Relaxed structures from a DFT study of pyridine adsorbed on bare monoclinic HfO2(-111)

They can include metastable forms and reference structures, such as a clean host or a free molecule. Learned potentials proposed many of the starting structures, and made any amorphous part.

A slab (C5H5Hf36NO72), relaxed in r2SCAN+rVV10 with the first 36 atoms held:
119
Lattice="11.8704 0 0 -4.9449 11.0328 0 0 0 30" pbc="T T F"
O 7.925 3.174 5
O 2.319 6.852 5
O -3.286 10.529 5
O 10.59 0.415 5.448
O 4.985 4.093 5.448
O -0.62 7.771 5.448
O 4.385 0.5 5.553
O -1.22 4.177 5.553
O 5.045 7.855 5.553
O 8.164 0.628 5.949
Hf 9.442 2.306 5.904
O 2.559 4.306 5.949
Hf 3.837 5.984 5.904
O -3.046 7.983 5.949
Hf -1.768 9.662 5.904
O 1.771 1.988 6.135
O 8.036 5.665 6.135
O 2.431 9.343 6.135
Hf 3.791 2.556 6.16
Hf -1.815 6.234 6.16
Hf 4.451 9.911 6.16
Hf 6.25 0.095 6.445
Hf 0.579 0.316 6.425
Hf 0.645 3.773 6.445
Hf 6.844 3.994 6.425
Hf 6.91 7.45 6.445
Hf 1.239 7.671 6.425
O 5.826 2.099 6.943
O 0.221 5.776 6.943
O 6.486 9.454 6.943
O -0.571 2.208 7.154
O 5.695 5.886 7.154
O 0.089 9.564 7.154
O 8.513 3.061 7.492
O 2.908 6.738 7.492
O -2.697 10.416 7.492
O 3.736 2.885 8.132
O -1.871 6.58 8.133
O 4.395 10.248 8.123
O 6.631 0.183 8.494
O 1.033 3.855 8.498
O 7.299 7.528 8.497
O 0.226 0.265 8.73
O 6.495 3.941 8.733
O 0.887 7.617 8.732
Hf 5.483 2.018 9.034
Hf -0.125 5.706 9.029
Hf 6.161 9.375 9.037
O 4.211 0.428 9.216
O -1.391 4.109 9.187
O 4.882 7.781 9.211
Hf -0.287 2.239 9.27
Hf 5.981 5.913 9.273
Hf 0.377 9.595 9.272
Hf 8.541 3.544 9.496
Hf 2.937 7.214 9.496
Hf -2.682 10.869 9.512
O 9.643 1.679 9.58
O 4.033 5.343 9.56
O -1.557 9.024 9.582
Hf 8.37 0.08 9.727
Hf 2.768 3.756 9.737
Hf -2.849 7.45 9.762
O 2.429 9.191 10.037
O 1.764 1.825 10.053
O 8.035 5.521 10.055
O 7.222 1.924 10.277
O 1.616 5.596 10.278
O -3.986 9.275 10.276
O 4.525 2.892 10.646
O -1.094 6.559 10.643
O 5.157 10.251 10.609
O -0.25 2.745 11.276
O 5.989 6.326 11.289
O 0.427 10.085 11.277
O 8.829 3.579 11.623
O 3.235 7.24 11.616
O -2.394 10.909 11.659
O 8.039 0.004 11.825
O 2.432 3.673 11.826
O -3.185 7.371 11.862
Hf 1.423 1.776 12.31
Hf 7.617 2.009 12.328
Hf 7.685 5.457 12.342
Hf 2.014 5.674 12.328
Hf 2.084 9.134 12.346
Hf -3.59 9.368 12.449
O 0.184 0.129 12.564
Hf 4.471 3.219 12.616
Hf -1.119 6.898 12.605
O 0.902 7.459 12.628
Hf 5.116 10.566 12.572
O 6.496 3.789 12.677
O 6.304 8.808 12.674
O 5.704 1.475 12.834
Hf -1.179 3.466 12.87
O 0.109 5.141 12.86
Hf 5.075 7.149 12.851
Hf -0.505 10.817 12.861
O 9.473 1.611 13.228
O 3.865 5.265 13.237
O -1.614 8.911 13.165
O 3.271 1.683 13.327
O -2.331 5.365 13.346
O 3.927 9.036 13.342
O 0.334 2.567 13.774
O 6.612 6.313 13.779
O 1.015 9.96 13.777
N -3.804 9.564 14.799
H 0.751 0.57 14.912
H 8.351 7.512 14.894
C -3.675 8.413 15.478
C -4.058 10.69 15.485
C 8.082 8.346 16.855
C -4.166 10.704 16.866
H 0.584 0.608 17.37
H 8.178 7.389 17.35
C -4.03 9.514 17.565
H -4.116 9.495 18.645

A slab (C5H5Hf36NO72), relaxed in r2SCAN+rVV10 with the first 36 atoms held:
119
Lattice="11.8704 0 0 -4.9449 11.0328 0 0 0 30" pbc="T T F"
O 7.925 3.174 5
O 2.319 6.852 5
O -3.286 10.529 5
O 10.59 0.415 5.448
O 4.985 4.093 5.448
O -0.62 7.771 5.448
O 4.385 0.5 5.553
O -1.22 4.177 5.553
O 5.045 7.855 5.553
O 8.164 0.628 5.949
Hf 9.442 2.306 5.904
O 2.559 4.306 5.949
Hf 3.837 5.984 5.904
O -3.046 7.983 5.949
Hf -1.768 9.662 5.904
O 1.771 1.988 6.135
O 8.036 5.665 6.135
O 2.431 9.343 6.135
Hf 3.791 2.556 6.16
Hf -1.815 6.234 6.16
Hf 4.451 9.911 6.16
Hf 6.25 0.095 6.445
Hf 0.579 0.316 6.425
Hf 0.645 3.773 6.445
Hf 6.844 3.994 6.425
Hf 6.91 7.45 6.445
Hf 1.239 7.671 6.425
O 5.826 2.099 6.943
O 0.221 5.776 6.943
O 6.486 9.454 6.943
O -0.571 2.208 7.154
O 5.695 5.886 7.154
O 0.089 9.564 7.154
O 8.513 3.061 7.492
O 2.908 6.738 7.492
O -2.697 10.416 7.492
O 3.736 2.885 8.132
O -1.871 6.58 8.133
O 4.395 10.248 8.123
O 6.632 0.183 8.494
O 1.033 3.855 8.498
O 7.299 7.528 8.497
O 0.226 0.265 8.73
O 6.495 3.941 8.733
O 0.887 7.617 8.732
Hf 5.483 2.018 9.034
Hf -0.125 5.706 9.029
Hf 6.161 9.375 9.037
O 4.211 0.428 9.216
O -1.391 4.109 9.187
O 4.882 7.781 9.211
Hf -0.287 2.239 9.27
Hf 5.981 5.913 9.273
Hf 0.377 9.595 9.272
Hf 8.541 3.544 9.496
Hf 2.937 7.214 9.496
Hf -2.682 10.869 9.512
O 9.643 1.679 9.58
O 4.034 5.343 9.56
O -1.557 9.024 9.582
Hf 8.371 0.08 9.728
Hf 2.768 3.756 9.737
Hf -2.849 7.45 9.763
O 2.429 9.191 10.037
O 1.764 1.825 10.053
O 8.035 5.521 10.055
O 7.222 1.924 10.277
O 1.616 5.596 10.278
O -3.986 9.275 10.276
O 4.525 2.891 10.646
O -1.094 6.559 10.643
O 5.157 10.25 10.609
O -0.25 2.744 11.276
O 5.989 6.327 11.288
O 0.428 10.086 11.277
O 8.829 3.579 11.623
O 3.235 7.24 11.616
O -2.394 10.909 11.659
O 8.04 0.004 11.826
O 2.432 3.674 11.826
O -3.186 7.37 11.862
Hf 1.423 1.776 12.31
Hf 7.617 2.009 12.328
Hf 7.686 5.456 12.342
Hf 2.014 5.674 12.328
Hf 2.085 9.134 12.346
Hf -3.59 9.368 12.449
O 0.184 0.129 12.566
Hf 4.471 3.219 12.616
Hf -1.119 6.898 12.605
O 0.902 7.459 12.627
Hf 5.116 10.566 12.573
O 6.496 3.789 12.676
O 6.305 8.808 12.676
O 5.704 1.475 12.834
Hf -1.179 3.466 12.871
O 0.109 5.141 12.86
Hf 5.075 7.149 12.851
Hf -0.505 10.818 12.861
O 9.474 1.611 13.228
O 3.866 5.265 13.237
O -1.613 8.911 13.164
O 3.271 1.683 13.328
O -2.331 5.364 13.345
O 3.927 9.036 13.342
O 0.335 2.567 13.774
O 6.612 6.312 13.779
O 1.015 9.96 13.777
N -3.796 9.564 14.799
H 0.792 0.576 14.916
H 8.326 7.508 14.892
C -3.669 8.412 15.478
C -4.015 10.696 15.488
C 8.122 8.351 16.858
C -4.088 10.714 16.872
H 0.689 0.623 17.378
H 8.216 7.394 17.353
C -3.951 9.524 17.571
H -4.007 9.51 18.652

A slab (C5H5Hf36NO72), relaxed in r2SCAN+rVV10 with the first 36 atoms held:
119
Lattice="11.8704 0 0 -4.9449 11.0328 0 0 0 30" pbc="T T F"
O 7.925 3.174 5
O 2.319 6.852 5
O -3.286 10.529 5
O 10.59 0.415 5.448
O 4.985 4.093 5.448
O -0.62 7.771 5.448
O 4.385 0.5 5.553
O -1.22 4.177 5.553
O 5.045 7.855 5.553
O 8.164 0.628 5.949
Hf 9.442 2.306 5.904
O 2.559 4.306 5.949
Hf 3.837 5.984 5.904
O -3.046 7.983 5.949
Hf -1.768 9.662 5.904
O 1.771 1.988 6.135
O 8.036 5.665 6.135
O 2.431 9.343 6.135
Hf 3.791 2.556 6.16
Hf -1.815 6.234 6.16
Hf 4.451 9.911 6.16
Hf 6.25 0.095 6.445
Hf 0.579 0.316 6.425
Hf 0.645 3.773 6.445
Hf 6.844 3.994 6.425
Hf 6.91 7.45 6.445
Hf 1.239 7.671 6.425
O 5.826 2.099 6.943
O 0.221 5.776 6.943
O 6.486 9.454 6.943
O -0.571 2.208 7.154
O 5.695 5.886 7.154
O 0.089 9.564 7.154
O 8.513 3.061 7.492
O 2.908 6.738 7.492
O -2.697 10.416 7.492
O 3.732 2.897 8.138
O -1.866 6.565 8.131
O 4.399 10.254 8.129
O 6.633 0.183 8.499
O 1.039 3.857 8.502
O 7.297 7.534 8.493
O 0.228 0.266 8.734
O 6.492 3.943 8.733
O 0.885 7.612 8.736
Hf -0.11 5.692 9.033
Hf 6.144 9.379 9.03
Hf 5.469 2.035 9.056
O 4.21 0.427 9.199
O -1.392 4.109 9.193
O 4.873 7.788 9.19
Hf -0.283 2.245 9.271
Hf 5.977 5.916 9.269
Hf 0.375 9.594 9.265
Hf 8.539 3.535 9.495
Hf 2.933 7.217 9.496
Hf -2.672 10.891 9.498
O 9.645 1.672 9.578
O 4.039 5.355 9.58
O -1.569 9.021 9.569
Hf 8.367 0.081 9.736
Hf -2.835 7.431 9.733
Hf 2.795 3.744 9.78
O 8.025 5.514 10.044
O 2.423 9.198 10.03
O 1.757 1.839 10.063
O 7.223 1.922 10.277
O 1.62 5.587 10.291
O -3.996 9.266 10.272
O -1.088 6.554 10.645
O 5.172 10.237 10.643
O 4.516 2.881 10.673
O -0.266 2.735 11.28
O 6.006 6.408 11.274
O 0.4 10.06 11.274
O 8.819 3.577 11.62
O 3.21 7.27 11.611
O -2.395 10.9 11.602
O 8.027 0.005 11.829
O -3.176 7.357 11.825
O 2.444 3.685 11.889
Hf 1.4 1.777 12.331
Hf 7.593 2.011 12.325
Hf 7.678 5.459 12.318
Hf 2 5.699 12.335
Hf 2.069 9.144 12.341
Hf -3.608 9.354 12.322
O 0.21 0.116 12.626
O 6.483 3.797 12.65
Hf -1.145 6.899 12.612
O 0.871 7.474 12.638
Hf 5.116 10.585 12.609
O 5.688 1.46 12.825
Hf 4.45 3.22 12.755
O 6.351 8.841 12.843
Hf -1.191 3.475 12.87
O 0.087 5.157 12.854
Hf 5.066 7.164 12.853
Hf -0.535 10.816 12.851
O 9.462 1.607 13.226
O 3.858 5.356 13.241
O -1.748 8.952 13.233
O 3.234 1.613 13.309
O -2.348 5.364 13.329
O 3.925 9.047 13.328
O 0.323 2.596 13.776
O 6.603 6.298 13.762
O 0.981 9.953 13.772
H 6.141 4.756 14.98
N 4.716 3.26 15.133
H 3.27 1.843 15.483
C 5.621 4.097 15.669
C 4.005 2.479 15.96
C 5.861 4.154 17.032
C 4.184 2.486 17.333
H 6.607 4.842 17.407
C 5.136 3.332 17.882
H 3.582 1.834 17.952
H 5.305 3.354 18.952

A slab (C5H5Hf36NO72), relaxed in r2SCAN+rVV10 with the first 36 atoms held:
119
Lattice="11.8704 0 0 -4.9449 11.0328 0 0 0 30" pbc="T T F"
O 7.925 3.174 5
O 2.319 6.852 5
O -3.286 10.529 5
O 10.59 0.415 5.448
O 4.985 4.093 5.448
O -0.62 7.771 5.448
O 4.385 0.5 5.553
O -1.22 4.177 5.553
O 5.045 7.855 5.553
O 8.164 0.628 5.949
Hf 9.442 2.306 5.904
O 2.559 4.306 5.949
Hf 3.837 5.984 5.904
O -3.046 7.983 5.949
Hf -1.768 9.662 5.904
O 1.771 1.988 6.135
O 8.036 5.665 6.135
O 2.431 9.343 6.135
Hf 3.791 2.556 6.16
Hf -1.815 6.234 6.16
Hf 4.451 9.911 6.16
Hf 6.25 0.095 6.445
Hf 0.579 0.316 6.425
Hf 0.645 3.773 6.445
Hf 6.844 3.994 6.425
Hf 6.91 7.45 6.445
Hf 1.239 7.671 6.425
O 5.826 2.099 6.943
O 0.221 5.776 6.943
O 6.486 9.454 6.943
O -0.571 2.208 7.154
O 5.695 5.886 7.154
O 0.089 9.564 7.154
O 8.513 3.061 7.492
O 2.908 6.738 7.492
O -2.697 10.416 7.492
O 3.732 2.896 8.137
O -1.866 6.565 8.131
O 4.399 10.254 8.129
O 6.633 0.184 8.498
O 1.038 3.856 8.502
O 7.298 7.534 8.494
O 0.228 0.266 8.735
O 6.492 3.943 8.733
O 0.884 7.614 8.736
Hf -0.111 5.694 9.032
Hf 6.145 9.379 9.03
Hf 5.471 2.034 9.053
O 4.21 0.427 9.198
O -1.391 4.109 9.194
O 4.873 7.789 9.189
Hf -0.283 2.245 9.271
Hf 5.976 5.916 9.27
Hf 0.374 9.596 9.267
Hf 8.54 3.536 9.496
Hf 2.933 7.219 9.496
Hf -2.672 10.891 9.498
O 9.646 1.672 9.579
O 4.038 5.355 9.58
O -1.569 9.022 9.571
Hf 8.368 0.08 9.736
Hf -2.836 7.431 9.735
Hf 2.794 3.746 9.776
O 8.025 5.515 10.045
O 2.422 9.2 10.03
O 1.758 1.839 10.062
O 7.224 1.921 10.277
O 1.62 5.588 10.286
O -3.995 9.266 10.274
O -1.09 6.554 10.646
O 5.172 10.237 10.644
O 4.517 2.882 10.668
O -0.265 2.732 11.282
O 6.004 6.407 11.277
O 0.399 10.065 11.277
O 8.82 3.576 11.621
O 3.207 7.275 11.607
O -2.394 10.903 11.605
O 8.029 0.004 11.829
O -3.177 7.357 11.827
O 2.443 3.684 11.885
Hf 1.405 1.775 12.328
Hf 7.596 2.008 12.324
Hf 7.675 5.461 12.323
Hf 1.997 5.702 12.329
Hf 2.068 9.145 12.34
Hf -3.608 9.355 12.324
O 0.211 0.116 12.627
Hf -1.148 6.899 12.614
O 0.867 7.476 12.635
Hf 5.118 10.581 12.61
Hf 4.452 3.219 12.743
O 6.484 3.794 12.65
O 5.69 1.463 12.83
O 6.353 8.839 12.848
Hf -1.188 3.473 12.872
O 0.085 5.157 12.855
Hf 5.064 7.158 12.859
Hf -0.535 10.818 12.859
O 9.465 1.607 13.229
O 3.848 5.364 13.23
O -1.747 8.953 13.233
O 3.237 1.618 13.314
O -2.349 5.362 13.334
O 3.925 9.044 13.329
O 0.333 2.598 13.778
O 6.595 6.285 13.767
O 0.983 9.953 13.774
H 6.417 4.388 15.011
N 4.63 3.366 15.113
H 2.808 2.445 15.394
C 5.658 4.011 15.683
C 3.623 2.95 15.898
C 5.727 4.242 17.047
C 3.616 3.153 17.267
H 6.581 4.768 17.452
H 2.776 2.803 17.852
C 4.689 3.805 17.856
H 4.713 3.975 18.926

A slab (C5H5Hf36NO72), relaxed in r2SCAN+rVV10 with the first 36 atoms held:
119
Lattice="11.8704 0 0 -4.9449 11.0328 0 0 0 30" pbc="T T F"
O 7.925 3.174 5
O 2.319 6.852 5
O -3.286 10.529 5
O 10.59 0.415 5.448
O 4.985 4.093 5.448
O -0.62 7.771 5.448
O 4.385 0.5 5.553
O -1.22 4.177 5.553
O 5.045 7.855 5.553
O 8.164 0.628 5.949
Hf 9.442 2.306 5.904
O 2.559 4.306 5.949
Hf 3.837 5.984 5.904
O -3.046 7.983 5.949
Hf -1.768 9.662 5.904
O 1.771 1.988 6.135
O 8.036 5.665 6.135
O 2.431 9.343 6.135
Hf 3.791 2.556 6.16
Hf -1.815 6.234 6.16
Hf 4.451 9.911 6.16
Hf 6.25 0.095 6.445
Hf 0.579 0.316 6.425
Hf 0.645 3.773 6.445
Hf 6.844 3.994 6.425
Hf 6.91 7.45 6.445
Hf 1.239 7.671 6.425
O 5.826 2.099 6.943
O 0.221 5.776 6.943
O 6.486 9.454 6.943
O -0.571 2.208 7.154
O 5.695 5.886 7.154
O 0.089 9.564 7.154
O 8.513 3.061 7.492
O 2.908 6.738 7.492
O -2.697 10.416 7.492
O 3.736 2.891 8.131
O -1.867 6.573 8.13
O 4.396 10.247 8.129
O 6.637 0.181 8.496
O 1.032 3.857 8.496
O 7.296 7.537 8.499
O 0.226 0.264 8.732
O 6.49 3.942 8.735
O 0.887 7.616 8.735
Hf 5.486 2.024 9.032
Hf -0.118 5.7 9.032
Hf 6.146 9.381 9.036
O 4.214 0.43 9.195
O -1.392 4.109 9.19
O 4.875 7.784 9.203
Hf -0.288 2.24 9.272
Hf 5.976 5.921 9.285
Hf 0.375 9.595 9.27
Hf 8.538 3.541 9.495
Hf 2.936 7.211 9.504
Hf -2.671 10.891 9.5
O 9.643 1.676 9.577
O 4.035 5.343 9.57
O -1.563 9.025 9.576
Hf 8.375 0.079 9.741
Hf 2.766 3.754 9.741
Hf -2.838 7.437 9.74
O 1.761 1.835 10.046
O 8.026 5.52 10.041
O 2.423 9.191 10.044
O 7.221 1.921 10.275
O 1.614 5.59 10.28
O -3.982 9.276 10.275
O 4.515 2.881 10.647
O -1.091 6.556 10.644
O 5.17 10.249 10.634
O -0.254 2.74 11.278
O 5.986 6.375 11.301
O 0.402 10.082 11.275
O 8.826 3.574 11.615
O 3.222 7.231 11.621
O -2.376 10.921 11.624
O 8.035 0.011 11.83
O 2.43 3.678 11.833
O -3.176 7.361 11.83
Hf 1.412 1.782 12.332
Hf 7.606 2.008 12.326
Hf 7.681 5.454 12.325
Hf 2.01 5.678 12.334
Hf 2.069 9.131 12.327
Hf -3.603 9.363 12.336
O 0.21 0.12 12.56
Hf 4.462 3.221 12.618
O 6.482 3.787 12.633
Hf -1.138 6.898 12.611
O 0.878 7.465 12.627
Hf 5.121 10.574 12.616
O 5.694 1.474 12.843
O 6.344 8.824 12.765
Hf -1.188 3.475 12.865
O 0.097 5.149 12.851
Hf 5.084 7.146 12.921
Hf -0.521 10.825 12.867
O 9.461 1.619 13.235
O 3.867 5.267 13.242
O -1.723 8.948 13.226
O 3.262 1.681 13.336
O -2.333 5.361 13.326
O 3.911 9.031 13.28
O 0.317 2.576 13.777
O 6.626 6.26 13.771
O 0.996 9.953 13.769
H 1.068 0.628 15.639
H 10.463 0.854 15.657
H 7.427 7.389 15.655
C 7.043 8.403 15.695
N 5.717 8.516 15.654
C -3.961 9.498 15.717
H 4.121 9.818 15.697
C 5.204 9.755 15.687
C -4.502 10.775 15.674
C 5.981 10.908 15.67
H -2.89 9.338 15.756
